Crystal record: Rh3B2 (Imma)

Rh3B2 was derived from Ir3B2 (Imma; itself a constructed crystal) by replacing Ir by Rh.

Method
VASP relaxed the cell in PBEsol, with PBE PAW potentials (B, Rh_pv), a 520 eV cutoff, Gaussian smearing of 0.1 eV. A copy was also relaxed with the machine-learned potential MACE-MPA-0.

Computing times, on virtual CPUs of a shared Intel Xeon server
Method | k-points | One run
PBEsol (VASP) | 11×11×11 | 1.8 min on 8 CPUs
r2SCAN (VASP) | 11×11×11 | 5.2 min on 16 CPUs
MACE-MPA-0 | n/a | under 1 s on 1 CPU
One run is the wall time to compute the 10-atom cell from scratch, at fixed geometry with those k-points, plus any analysis of its bands, orbitals and charges, which differs between methods.

A machine-learned potential finds that this structure, once disturbed, distorts and gains at least 29 meV per atom. The density of states is a broadened average over interpolated bands, and can be 20% or more from the value at the Fermi level itself.

Structure
The crystal is orthorhombic (Imma). Its primitive cell in POSCAR format:
Rh3B2
1.0
0 0 2.8056
0 5.6123 0
-7.1252 -2.8062 -1.4028
B Rh
4 6
Direct
0.5667 0.3167 0.1334
0.4333 0.6833 0.8666
0.126 0.876 0.252
0.874 0.124 0.748
0 0.5 0
0 0 0
0.6709 0.1731 0.3419
0.3291 0.8269 0.6581
0.6709 0.6688 0.3419
0.3291 0.3312 0.6581

Properties
Method | Formation energy (eV/atom) | Volume per atom (Å³) | Density of states at E_F (states/eV per atom)
PBEsol | −0.293 | 11.22 | 0.50
MACE-MPA-0 | −0.294 | 11.63 | n/a

It has no band gap in PBEsol, and the states at the Fermi level are mainly Rh d.

Stability
At 0 K, MACE-MPA-0 finds it unstable against strain.